Relaxed surfaces of Ta4FeSi (P4/mcc)

Miller indices refer to the conventional cell with roughly a = 6.2 Å, c = 5.0 Å. A slab's termination, or an adsorbate's site, needn't be the most stable one. Unless it was free, the lattice is the bulk crystal's, which may come from another functional.

A (100) slab (8 Fe, 8 Si and 32 Ta atoms), relaxed in r2SCAN:
48
Lattice="4.9497 0 0 0 12.4469 0 0 0 27.3469" pbc="T T F"
Si 1.237 9.335 7.585
Si 3.712 9.335 7.585
Ta 0 7.256 8.674
Ta 2.475 11.413 8.674
Ta 0 1.161 8.758
Ta 2.475 5.061 8.758
Ta 2.475 2.175 9.714
Ta 0 4.047 9.714
Ta 2.475 8.314 9.74
Ta 0 10.356 9.74
Fe 1.234 0.038 10.427
Fe 3.715 0.038 10.427
Fe 1.241 6.185 10.427
Fe 3.709 6.185 10.427
Ta 0 8.237 11.547
Ta 2.475 10.433 11.547
Ta 0 2.057 11.58
Ta 2.475 4.166 11.579
Ta 2.475 0.938 12.627
Ta 0 5.285 12.627
Ta 2.475 7.157 12.615
Ta 0 11.512 12.615
Si 1.237 3.111 13.696
Si 3.712 3.111 13.696
Si 1.237 9.335 13.651
Si 3.712 9.335 13.651
Ta 0 0.934 14.732
Ta 2.475 5.289 14.732
Ta 0 7.161 14.72
Ta 2.475 11.508 14.72
Ta 2.475 2.014 15.8
Ta 0 4.209 15.8
Ta 2.475 8.28 15.767
Ta 0 10.389 15.768
Fe 1.241 6.261 16.92
Fe 3.709 6.261 16.92
Fe 1.234 12.408 16.92
Fe 3.715 12.408 16.92
Ta 0 2.09 17.607
Ta 2.475 4.132 17.607
Ta 0 8.399 17.633
Ta 2.475 10.271 17.633
Ta 2.475 7.385 18.589
Ta 0 11.285 18.589
Ta 2.475 1.033 18.673
Ta 0 5.19 18.673
Si 1.237 3.112 19.762
Si 3.712 3.112 19.762

A (100) slab (8 Fe, 8 Si and 32 Ta atoms), relaxed in r2SCAN with the first 16 atoms held:
48
Lattice="4.9497 0 0 0 12.4469 0 0 0 26.3075" pbc="T T F"
Ta 0 2.072 11.52
Ta 2.475 4.151 11.52
Ta 0 8.296 11.52
Ta 2.475 10.375 11.52
Ta 2.475 0.959 12.634
Ta 0 5.265 12.634
Ta 2.475 7.182 12.634
Ta 0 11.488 12.634
Si 1.237 3.112 13.673
Si 3.712 3.112 13.673
Si 1.237 9.335 13.673
Si 3.712 9.335 13.673
Ta 0 0.959 14.713
Ta 2.475 5.265 14.713
Ta 0 7.182 14.713
Ta 2.475 11.488 14.713
Si 1.237 3.112 7.52
Si 3.712 3.112 7.52
Si 1.237 9.335 7.52
Si 3.712 9.335 7.52
Ta 0 1.051 8.606
Ta 2.475 5.173 8.606
Ta 0 7.274 8.606
Ta 2.475 11.396 8.606
Ta 2.475 2.094 9.673
Ta 0 4.129 9.673
Ta 2.475 8.318 9.673
Ta 0 10.353 9.673
Fe 1.237 0 10.445
Fe 3.712 0 10.445
Fe 1.237 6.223 10.445
Fe 3.712 6.223 10.445
Ta 2.475 2.061 15.772
Ta 0 4.163 15.772
Ta 2.475 8.284 15.772
Ta 0 10.386 15.772
Fe 1.237 0 16.893
Fe 3.712 0 16.893
Fe 1.237 6.223 16.893
Fe 3.712 6.223 16.893
Ta 0 2.179 17.637
Ta 2.475 4.045 17.637
Ta 0 8.402 17.637
Ta 2.475 10.268 17.637
Ta 2.475 1.102 18.545
Ta 0 5.121 18.545
Ta 2.475 7.326 18.545
Ta 0 11.345 18.545

A (101) slab (12 Fe, 12 Si and 48 Ta atoms), relaxed in r2SCAN:
72
Lattice="10.0976 0 0 2.4263 9.8018 0 0 0 25.3282" pbc="T T F"
Fe 5.797 4.371 7.575
Fe 12.059 9.272 7.575
Ta 8.15 3.519 7.657
Si 10.723 4.451 7.727
Ta 4.315 8.42 7.657
Si 6.887 9.352 7.727
Ta 3.249 3.946 7.782
Ta 9.511 8.847 7.782
Ta 0.665 1.763 8.27
Ta 5.767 1.855 8.302
Ta 6.926 6.664 8.27
Ta 1.931 6.756 8.302
Ta 3.111 1.226 9.425
Ta 8.251 1.204 9.414
Ta 4.416 6.105 9.414
Ta 9.373 6.127 9.425
Fe 4.459 3.405 9.667
Fe 10.721 8.306 9.667
Si 9.55 3.512 9.804
Si 5.714 8.413 9.804
Ta 6.952 4.197 10.02
Ta 3.116 9.098 10.02
Ta 1.976 4.178 10.153
Ta 8.238 9.078 10.153
Ta 5.707 1.845 11.322
Ta 1.871 6.746 11.322
Ta 0.742 1.793 11.379
Ta 7.004 6.694 11.379
Fe 3.235 2.516 11.69
Si 8.276 2.548 11.703
Si 4.441 7.449 11.703
Fe 9.497 7.416 11.69
Ta 4.534 4.754 12.001
Ta 10.795 9.654 12.001
Ta 9.559 4.864 12.082
Ta 5.723 9.765 12.082
Ta 1.948 4.142 13.246
Ta 8.21 9.043 13.246
Ta 6.974 4.252 13.327
Ta 3.138 9.153 13.327
Fe 2.01 1.59 13.638
Si 7.066 1.557 13.625
Si 3.231 6.458 13.625
Fe 8.272 6.49 13.638
Ta 4.504 2.312 13.949
Ta 10.765 7.213 13.949
Ta 9.636 2.26 14.006
Ta 5.8 7.161 14.006
Ta 9.531 4.828 15.176
Ta 5.696 9.729 15.176
Ta 4.555 4.809 15.308
Ta 10.817 9.71 15.308
Si 5.793 0.593 15.524
Si 1.957 5.494 15.524
Fe 0.786 0.7 15.661
Fe 7.048 5.601 15.661
Ta 2.135 2.879 15.903
Ta 7.091 2.901 15.914
Ta 3.256 7.802 15.914
Ta 8.396 7.78 15.903
Ta 9.576 2.25 17.026
Ta 5.74 7.151 17.026
Ta 4.581 2.342 17.058
Ta 10.843 7.243 17.058
Ta 1.997 0.159 17.546
Ta 8.258 5.06 17.546
Si 10.882 4.555 17.602
Si 7.046 9.456 17.602
Ta 7.192 0.586 17.671
Ta 3.357 5.487 17.671
Fe 5.71 4.635 17.753
Fe 11.972 9.536 17.753

A (001) slab (12 Fe, 12 Si and 48 Ta atoms), relaxed in r2SCAN:
72
Lattice="8.8013 0 0 0 8.8013 0 0 0 29.7491" pbc="T T F"
Fe 4.401 4.401 7.34
Si 4.401 0 7.559
Ta 5.094 2.27 8.698
Ta 3.708 6.531 8.698
Ta 2.174 0.862 8.842
Ta 2.409 3.727 8.769
Ta 6.393 5.074 8.769
Ta 6.627 7.939 8.842
Ta 7.956 2.096 8.875
Ta 0.845 6.705 8.875
Fe 0 0 9.677
Si 0 4.401 9.77
Si 4.401 0 9.935
Fe 4.401 4.401 10.053
Ta 6.651 0.756 11.135
Ta 0.757 2.171 11.135
Ta 8.045 6.63 11.135
Ta 2.151 8.046 11.135
Ta 3.61 2.237 11.182
Ta 6.584 3.597 11.186
Ta 2.217 5.205 11.186
Ta 5.191 6.564 11.182
Fe 0 0 12.381
Si 4.401 0 12.418
Si 0 4.401 12.383
Fe 4.401 4.401 12.444
Ta 2.133 0.777 13.631
Ta 8.021 2.137 13.628
Ta 5.2 2.258 13.643
Ta 2.258 3.6 13.638
Ta 6.543 5.201 13.638
Ta 3.601 6.543 13.643
Ta 0.78 6.664 13.628
Ta 6.668 8.024 13.631
Fe 0 0 14.874
Si 4.401 0 14.885
Si 0 4.401 14.864
Fe 4.401 4.401 14.874
Ta 6.659 0.8 16.111
Ta 0.8 2.142 16.105
Ta 3.621 2.263 16.12
Ta 6.534 3.623 16.118
Ta 2.267 5.178 16.118
Ta 5.181 6.538 16.12
Ta 8.002 6.659 16.105
Ta 2.142 8.001 16.111
Fe 0 0 17.305
Si 0 4.401 17.33
Si 4.401 0 17.366
Fe 4.401 4.401 17.368
Ta 2.184 0.804 18.562
Ta 5.157 2.23 18.613
Ta 8.011 2.164 18.566
Ta 2.25 3.645 18.614
Ta 6.551 5.156 18.614
Ta 0.791 6.638 18.566
Ta 3.644 6.572 18.613
Ta 6.618 7.997 18.562
Fe 0 0 19.696
Si 0 4.401 19.813
Si 4.401 0 19.978
Fe 4.401 4.401 20.071
Ta 3.556 2.305 20.874
Ta 6.575 3.539 20.907
Ta 2.227 5.262 20.907
Ta 5.246 6.497 20.874
Ta 6.809 0.673 20.98
Ta 1.992 8.128 20.98
Ta 0.693 2.13 21.05
Ta 8.108 6.671 21.05
Si 0 4.401 22.19
Fe 0 0 22.408

A (110) slab (8 Fe, 8 Si and 32 Ta atoms, net moment 5 μB), relaxed in r2SCAN with the first 24 atoms held:
48
Lattice="4.9497 0 0 0 8.8013 0 0 0 31.1468" pbc="T T F"
Ta 2.475 2.257 11.851
Ta 0 6.544 11.851
Si 1.237 0 12.638
Si 3.712 0 12.638
Fe 1.237 4.401 12.638
Fe 3.712 4.401 12.638
Ta 0 2.257 13.426
Ta 2.475 6.544 13.426
Ta 2.475 3.613 14.781
Ta 0 5.188 14.781
Ta 2.475 0.787 14.896
Ta 0 8.014 14.896
Ta 0 2.143 16.251
Ta 2.475 6.658 16.251
Fe 1.237 0 17.039
Fe 3.712 0 17.039
Si 1.237 4.401 17.039
Si 3.712 4.401 17.039
Ta 2.475 2.143 17.826
Ta 0 6.658 17.826
Ta 0 0.787 19.182
Ta 2.475 8.014 19.182
Ta 0 3.613 19.296
Ta 2.475 5.188 19.296
Ta 0 2.143 7.737
Ta 2.475 6.659 7.737
Fe 1.237 0 8.065
Fe 3.712 0 8.065
Si 1.237 4.401 8.201
Si 3.712 4.401 8.201
Ta 2.475 2.206 9.096
Ta 0 6.595 9.096
Ta 0 0.761 10.336
Ta 2.475 8.04 10.336
Ta 0 3.616 10.486
Ta 2.475 5.186 10.486
Ta 2.475 2.251 20.682
Ta 0 6.55 20.682
Si 1.237 0 21.361
Si 3.712 0 21.361
Fe 1.237 4.401 21.45
Fe 3.712 4.401 21.45
Ta 0 2.172 22.391
Ta 2.475 6.629 22.391
Ta 2.475 0.801 23.452
Ta 2.475 3.609 23.477
Ta 0 5.193 23.477
Ta 0 8.001 23.452

A (112) slab (12 Fe, 12 Si and 48 Ta atoms), relaxed in r2SCAN:
72
Lattice="8.8013 0 0 0 10.0976 0 0 0 27.0707" pbc="T T F"
Ta 6.699 0.511 7.795
Ta 6.502 5.56 7.795
Fe 8.796 1.806 7.934
Fe 4.406 6.855 7.934
Si 4.443 1.838 8.012
Si 8.759 6.887 8.012
Ta 0.806 4.368 8.326
Ta 3.625 4.405 8.279
Ta 3.594 9.416 8.327
Ta 0.776 9.453 8.279
Ta 6.668 3.049 8.955
Ta 6.534 8.098 8.955
Ta 2.168 1.733 9.441
Ta 2.233 6.782 9.441
Ta 5.199 0.467 10.325
Ta 8.062 0.545 10.275
Si 4.397 2.982 10.316
Fe 0.039 3.086 10.254
Ta 8.003 5.516 10.325
Ta 5.14 5.594 10.275
Si 0.003 8.03 10.316
Fe 4.361 8.135 10.254
Ta 2.171 4.35 10.96
Ta 2.23 9.399 10.96
Ta 6.663 2.969 11.81
Ta 6.539 8.017 11.81
Ta 0.777 1.778 12.422
Ta 3.624 6.826 12.422
Ta 3.597 1.677 12.485
Fe 0.012 4.249 12.465
Si 4.4 4.237 12.465
Ta 0.803 6.726 12.485
Si 0.001 9.286 12.465
Fe 4.389 9.298 12.465
Ta 6.543 0.497 13.156
Ta 6.659 5.546 13.156
Ta 2.142 4.159 13.915
Ta 2.259 9.208 13.915
Si -0.001 0.419 14.605
Fe 4.413 0.407 14.606
Ta 5.178 2.879 14.648
Ta 7.998 2.979 14.586
Si 4.401 5.468 14.605
Fe 8.789 5.456 14.606
Ta 8.024 7.927 14.648
Ta 5.204 8.028 14.586
Ta 2.262 1.688 15.261
Ta 2.139 6.736 15.261
Ta 6.572 0.306 16.111
Ta 6.63 5.355 16.111
Ta 0.799 4.189 16.745
Ta 3.602 9.238 16.745
Fe 4.44 1.57 16.817
Si 8.798 1.675 16.754
Ta 3.661 4.111 16.795
Fe 8.762 6.619 16.817
Si 4.404 6.723 16.754
Ta 0.74 9.16 16.795
Ta 6.568 2.923 17.63
Ta 6.634 7.972 17.63
Ta 2.267 1.607 18.116
Ta 2.134 6.656 18.116
Ta 5.207 0.289 18.744
Ta 7.995 5.337 18.744
Ta 8.025 0.252 18.792
Ta 5.176 5.3 18.792
Si 0.043 2.818 19.058
Fe 4.395 2.85 19.137
Fe 0.005 7.899 19.137
Si 4.358 7.867 19.058
Ta 2.299 4.145 19.276
Ta 2.102 9.194 19.276

A (111) slab (16 Fe, 16 Si and 64 Ta atoms), relaxed in r2SCAN with the first 36 atoms held:
96
Lattice="8.8013 0 0 0 13.2461 0 0 0 27.5093" pbc="T T F"
Ta 2.143 3.176 11.37
Ta 6.544 9.799 11.37
Fe 0 4.624 11.604
Si 4.401 4.624 11.604
Si 0 11.247 11.604
Fe 4.401 11.247 11.604
Ta 2.143 6.072 11.837
Ta 6.544 12.695 11.837
Ta 8.014 2.275 12.383
Ta 3.613 8.898 12.383
Ta 5.188 2.199 12.469
Ta 0.787 8.822 12.469
Ta 6.658 5.025 13.014
Ta 2.257 11.648 13.014
Fe 0 6.473 13.248
Si 4.401 6.473 13.248
Si 0 13.096 13.248
Fe 4.401 13.096 13.248
Ta 2.257 1.298 13.482
Ta 6.658 7.921 13.482
Ta 0.787 4.125 14.028
Ta 5.188 10.748 14.028
Ta 3.613 4.049 14.113
Ta 8.014 10.672 14.113
Ta 6.544 0.252 14.659
Ta 2.143 6.875 14.659
Si 0 1.7 14.892
Fe 4.401 1.7 14.892
Fe 0 8.323 14.892
Si 4.401 8.323 14.892
Ta 6.544 3.148 15.126
Ta 2.143 9.771 15.126
Ta 8.014 5.974 15.672
Ta 3.613 12.597 15.672
Ta 5.188 5.898 15.757
Ta 0.787 12.521 15.757
Ta 5.257 3.42 7.725
Ta 0.857 10.043 7.725
Ta 7.859 3.365 7.768
Ta 3.459 9.988 7.768
Fe 0.006 0.927 8.2
Si 4.326 0.903 8.161
Ta 6.538 6.039 8.244
Si 8.727 7.527 8.161
Fe 4.407 7.551 8.2
Ta 2.138 12.662 8.244
Ta 2.136 2.447 8.645
Ta 6.537 9.07 8.645
Ta 3.673 5.122 9.17
Ta 0.727 5.206 9.18
Ta 8.074 11.745 9.17
Ta 5.128 11.829 9.18
Ta 6.589 1.213 9.571
Ta 2.188 7.836 9.571
Fe 0.03 2.793 9.873
Fe 4.431 9.416 9.873
Si 4.393 2.694 10.007
Si 8.794 9.317 10.007
Ta 6.632 4.179 10.253
Ta 2.231 10.802 10.253
Ta 0.741 0.424 10.711
Ta 5.142 7.048 10.711
Ta 3.583 0.33 10.813
Ta 7.984 6.953 10.813
Ta 2.247 2.114 16.296
Ta 6.647 8.737 16.296
Si 8.789 3.573 16.505
Si 4.388 10.196 16.505
Fe 4.392 3.523 16.585
Fe 8.793 10.146 16.585
Ta 2.201 5.042 16.775
Ta 6.602 11.665 16.775
Ta 5.216 1.163 17.31
Ta 0.815 7.786 17.31
Ta 8.074 1.105 17.39
Ta 3.674 7.728 17.39
Ta 6.549 3.944 17.889
Ta 2.148 10.568 17.889
Si 8.724 5.42 18.324
Si 4.323 12.043 18.324
Ta 2.173 0.324 18.426
Fe 4.478 5.364 18.36
Ta 6.574 6.947 18.426
Fe 0.077 11.987 18.36
Ta 0.749 2.953 18.908
Ta 3.576 3.06 18.851
Ta 5.15 9.576 18.908
Ta 7.977 9.683 18.851
Ta 2.277 5.863 19.414
Ta 6.677 12.486 19.414
Ta 6.745 1.914 19.729
Ta 2.344 8.537 19.729
Si 4.427 0.716 19.869
Si 0.027 7.339 19.869
Fe 0.161 0.668 20.004
Fe 4.562 7.291 20.004

A (210) slab (16 Fe, 16 Si and 64 Ta atoms), relaxed in r2SCAN with the first 38 atoms held:
96
Lattice="4.9497 0 0 0 27.8321 0 0 0 25.6012" pbc="T T F"
Ta 2.475 11.202 10.803
Ta 2.475 25.118 10.803
Ta 0 9.708 11.302
Ta 0 23.624 11.302
Si 1.237 1.392 11.694
Si 3.712 1.392 11.694
Ta 0 3.782 11.727
Ta 0 12.917 11.661
Si 1.237 15.308 11.694
Si 3.712 15.308 11.694
Ta 0 17.698 11.727
Ta 0 26.833 11.661
Ta 0 6.991 12.087
Ta 0 20.907 12.087
Ta 2.475 5.497 12.585
Ta 2.475 19.413 12.585
Ta 2.475 8.851 13.016
Ta 2.475 22.767 13.016
Fe 1.237 11.133 13.086
Fe 3.712 11.133 13.086
Fe 1.237 25.049 13.086
Fe 3.712 25.049 13.086
Ta 2.475 13.415 13.155
Ta 2.475 27.331 13.155
Ta 2.475 2.853 13.587
Ta 2.475 16.769 13.587
Ta 0 1.358 14.085
Ta 0 15.274 14.085
Ta 0 4.567 14.444
Ta 0 18.483 14.444
Si 1.237 6.958 14.477
Si 3.712 6.958 14.477
Ta 0 9.349 14.511
Si 1.237 20.874 14.477
Si 3.712 20.874 14.477
Ta 0 23.265 14.511
Ta 0 12.558 14.87
Ta 0 26.474 14.87
Fe 1.255 0.116 7.332
Fe 3.695 0.116 7.332
Fe 1.255 14.032 7.332
Fe 3.695 14.032 7.332
Ta 2.475 2.386 7.782
Ta 2.475 11.808 7.774
Ta 2.475 16.302 7.782
Ta 2.475 25.724 7.774
Ta 2.475 5.397 8.22
Ta 2.475 19.313 8.22
Ta 0 4.004 8.639
Ta 0 17.92 8.639
Si 1.236 9.724 8.861
Si 3.713 9.724 8.861
Si 1.236 23.64 8.861
Si 3.713 23.64 8.861
Ta 0 12.109 9.005
Ta 0 26.025 9.005
Ta 0 7.325 9.073
Ta 0 21.241 9.073
Ta 0 1.35 9.311
Ta 0 15.266 9.311
Ta 2.475 13.852 9.795
Ta 2.475 27.768 9.795
Fe 1.235 5.599 10.205
Fe 3.715 5.599 10.205
Fe 1.235 19.515 10.205
Fe 3.715 19.515 10.205
Ta 2.475 3.274 10.292
Ta 2.475 17.19 10.292
Ta 2.475 7.91 10.413
Ta 2.475 21.826 10.413
Ta 2.475 11.018 15.448
Ta 2.475 24.934 15.448
Ta 2.475 0.343 15.803
Ta 2.475 14.259 15.803
Fe 1.249 2.842 15.974
Fe 3.701 2.842 15.974
Ta 2.475 5.126 15.996
Fe 1.249 16.758 15.974
Fe 3.701 16.758 15.974
Ta 2.475 19.042 15.996
Ta 2.475 8.381 16.316
Ta 2.475 22.297 16.316
Ta 0 7.001 16.738
Ta 0 20.917 16.738
Ta 0 0.93 17.088
Ta 0 10.037 17.079
Ta 0 14.846 17.088
Ta 0 23.953 17.079
Si 1.185 12.454 17.279
Si 3.765 12.454 17.279
Si 1.185 26.37 17.279
Si 3.765 26.37 17.279
Ta 0 4.176 17.426
Ta 0 18.093 17.426
Ta 2.475 2.313 17.868
Ta 2.475 16.229 17.868

A (201) slab (16 Fe, 16 Si and 64 Ta atoms), relaxed in r2SCAN:
96
Lattice="12.4469 0 0 6.2235 11.6931 0 0 0 24.563" pbc="T T F"
Fe 6.13 3.008 7.436
Fe 12.353 3.008 7.436
Si 9.297 8.931 7.617
Si 15.521 8.931 7.617
Ta 7.218 10.736 7.699
Ta 13.441 10.736 7.699
Ta 8.218 4.599 7.86
Ta 14.442 4.599 7.86
Ta 2.019 1.569 8.005
Ta 8.243 1.569 8.005
Ta 7.257 7.364 8.053
Ta 13.48 7.364 8.053
Ta 5.308 0.988 8.807
Ta 11.531 0.988 8.807
Fe 6.077 5.28 8.757
Fe 12.3 5.28 8.757
Ta 4.036 6.794 8.875
Ta 10.26 6.794 8.875
Si 9.424 11.063 8.903
Si 15.647 11.063 8.903
Ta 4.186 3.632 9.226
Ta 10.41 3.632 9.226
Ta 5.317 9.5 9.18
Ta 11.541 9.5 9.18
Ta 7.162 3.063 10.075
Ta 13.386 3.063 10.075
Fe 6.205 7.356 10.197
Fe 12.428 7.356 10.197
Ta 8.335 8.923 10.172
Ta 14.559 8.923 10.172
Si 3.131 1.453 10.358
Si 9.354 1.453 10.358
Ta 8.249 5.766 10.481
Ta 14.472 5.766 10.481
Ta 7.213 11.582 10.533
Ta 13.436 11.582 10.533
Ta 5.275 5.18 11.386
Ta 11.498 5.18 11.386
Ta 10.368 10.954 11.431
Ta 16.591 10.954 11.431
Si 3.102 3.57 11.642
Si 9.325 3.57 11.642
Fe 6.214 9.441 11.626
Fe 12.437 9.441 11.626
Ta 10.401 7.851 11.736
Ta 16.624 7.851 11.736
Ta 5.265 1.966 11.856
Ta 11.488 1.966 11.856
Ta 7.182 7.293 12.707
Ta 13.406 7.293 12.707
Ta 2.046 1.408 12.827
Ta 8.27 1.408 12.827
Si 3.122 5.689 12.921
Si 9.345 5.689 12.921
Fe 6.233 11.511 12.937
Fe 12.456 11.511 12.937
Ta 8.302 9.998 13.132
Ta 14.526 9.998 13.132
Ta 7.172 4.079 13.177
Ta 13.396 4.079 13.177
Ta 5.234 9.37 14.03
Ta 11.458 9.37 14.03
Ta 4.198 3.493 14.082
Ta 10.422 3.493 14.082
Si 9.316 7.806 14.205
Si 15.539 7.806 14.205
Ta 4.112 0.336 14.391
Ta 10.335 0.336 14.391
Fe 6.242 1.903 14.366
Fe 12.466 1.903 14.366
Ta 5.284 6.196 14.488
Ta 11.508 6.196 14.488
Ta 8.261 5.627 15.337
Ta 14.484 5.627 15.337
Ta 7.13 11.452 15.383
Ta 13.353 11.452 15.383
Ta 2.187 2.464 15.688
Ta 8.411 2.464 15.688
Si 9.247 9.889 15.66
Si 15.47 9.889 15.66
Fe 6.37 3.979 15.807
Fe 12.594 3.979 15.807
Ta 7.139 8.271 15.756
Ta 13.362 8.271 15.756
Ta 5.19 1.895 16.51
Ta 11.414 1.895 16.51
Ta 4.204 7.689 16.558
Ta 10.427 7.689 16.558
Ta 4.229 4.66 16.703
Ta 10.452 4.66 16.703
Si 3.15 0.328 16.946
Si 9.373 0.328 16.946
Ta 11.453 10.216 16.864
Ta 17.676 10.216 16.864
Fe 6.317 6.251 17.127
Fe 12.54 6.251 17.127

A (310) slab (12 Fe, 12 Si and 48 Ta atoms), relaxed in r2SCAN:
72
Lattice="4.9497 0 0 0 19.6803 0 0 0 25.5466" pbc="T T F"
Ta 0 12.315 7.724
Ta 0 15.532 7.707
Fe 1.245 19.65 7.73
Fe 3.705 19.65 7.73
Ta 2.475 2.342 7.8
Ta 2.475 5.411 7.764
Si 1.192 9.885 7.838
Si 3.758 9.885 7.838
Ta 0 7.526 8.339
Ta 2.475 14.161 8.306
Ta 2.475 17.288 8.254
Ta 0 4.106 8.415
Ta 2.475 11.596 9.385
Ta 0 1.588 9.454
Ta 2.475 8.28 9.542
Ta 0 18.103 9.518
Fe 1.234 5.921 9.679
Fe 3.716 5.921 9.679
Si 1.227 15.763 9.951
Si 3.722 15.763 9.951
Ta 2.475 0.254 10.063
Ta 2.475 3.617 10.128
Ta 0 13.404 10.122
Ta 0 10.179 10.249
Ta 0 7.546 11.36
Ta 0 4.345 11.502
Ta 2.475 14.049 11.529
Ta 2.475 17.493 11.515
Si 1.236 1.966 11.818
Si 3.713 1.966 11.818
Fe 1.258 11.775 11.772
Fe 3.691 11.775 11.772
Ta 2.475 6.148 12.03
Ta 2.475 9.528 12.031
Ta 0 19.28 12.108
Ta 0 16.08 12.257
Ta 0 13.439 13.289
Ta 0 10.239 13.438
Ta 2.475 0.311 13.514
Ta 2.475 3.691 13.516
Si 1.236 7.873 13.728
Si 3.713 7.873 13.728
Fe 1.258 17.744 13.774
Fe 3.692 17.744 13.774
Ta 0 5.494 14.044
Ta 2.475 12.026 14.031
Ta 2.475 15.47 14.018
Ta 0 2.293 14.187
Ta 0 19.34 15.297
Ta 2.475 6.223 15.418
Ta 0 16.115 15.424
Ta 2.475 9.585 15.483
Si 1.227 13.756 15.595
Si 3.722 13.756 15.595
Fe 1.234 3.917 15.868
Fe 3.716 3.917 15.868
Ta 2.475 1.559 16.003
Ta 0 11.416 16.027
Ta 0 8.251 16.092
Ta 2.475 17.923 16.16
Ta 0 5.734 17.131
Ta 0 2.313 17.207
Ta 2.475 15.358 17.241
Ta 2.475 12.231 17.292
Ta 2.475 7.497 17.747
Si 1.192 19.634 17.707
Si 3.758 19.634 17.707
Ta 2.475 4.429 17.783
Fe 1.245 9.869 17.816
Fe 3.705 9.869 17.816
Ta 0 13.987 17.839
Ta 0 17.204 17.822
